Computed properties of Cs3K2NaAs2 (C2/m)

Cs3K2NaAs2 was modelled from Cs3Na3As2 (R-3m; itself a constructed crystal) by replacing 66.7% of the Na by K in an ordered pattern.

Method
r2SCAN: meta-GGA DFT (VASP), gave the structure
HSE06: hybrid DFT (VASP), at the r2SCAN geometry
PBEsol: plane-wave DFT (VASP), relaxed for itself
SevenNet-l3i5: machine-learned potential, relaxed for itself

Computing times, on virtual CPUs of a shared AMD EPYC server
Method | k-points | One run
r2SCAN (VASP) | 7×7×7 | not given
r2SCAN (GPAW) | 7×7×7 | 37 min on 8 CPUs
PBEsol (VASP) | 7×7×7 | not given
HSE06 (VASP) | 4×4×4 | not given
SevenNet-l3i5 | n/a | under 1 s on 1 CPU
One run is the wall time to compute the 8-atom cell from scratch, at fixed geometry with those k-points, plus any analysis of its bands, orbitals and charges, which differs between methods.

A machine-learned potential finds that this structure, once disturbed, distorts and gains at least 46 meV per atom. The density of states is a broadened average over interpolated bands, and can be 20% or more from the value at the Fermi level itself.

Structure
The crystal is monoclinic (C2/m). Its primitive cell in POSCAR format:
Cs3K2NaAs2
1.0
-7.3578 0 0
3.6789 -5.6694 0.0375
3.6789 1.8256 8.9961
Na K As Cs
1 2 2 3
Direct
0.5 0.5 0.5
0 0 0.5
0.5 0 0.5
0.5442 0.3241 0.7642
0.4558 0.6759 0.2358
0 0 0
0.7562 0.356 0.1563
0.2438 0.644 0.8437

Properties
Property | Method and value
Band gap (eV) | r2SCAN gives 0.04, HSE06 gives 0.24, PBEsol gives 0.00
Formation energy (eV/atom) | r2SCAN gives −0.350, PBEsol gives −0.221, SevenNet-l3i5 gives −0.225
Volume per atom (Å³) | r2SCAN gives 46.97, PBEsol gives 45.41, SevenNet-l3i5 gives 47.79
Bulk modulus (GPa) | SevenNet-l3i5 gives 16
Density of states within 0.4 eV of E_F (states/eV per atom) | PBEsol gives 0.67

Stability
At 0 K, SevenNet-l3i5 finds it unstable, with imaginary vibration at the zone centre (down to 34i cm⁻¹).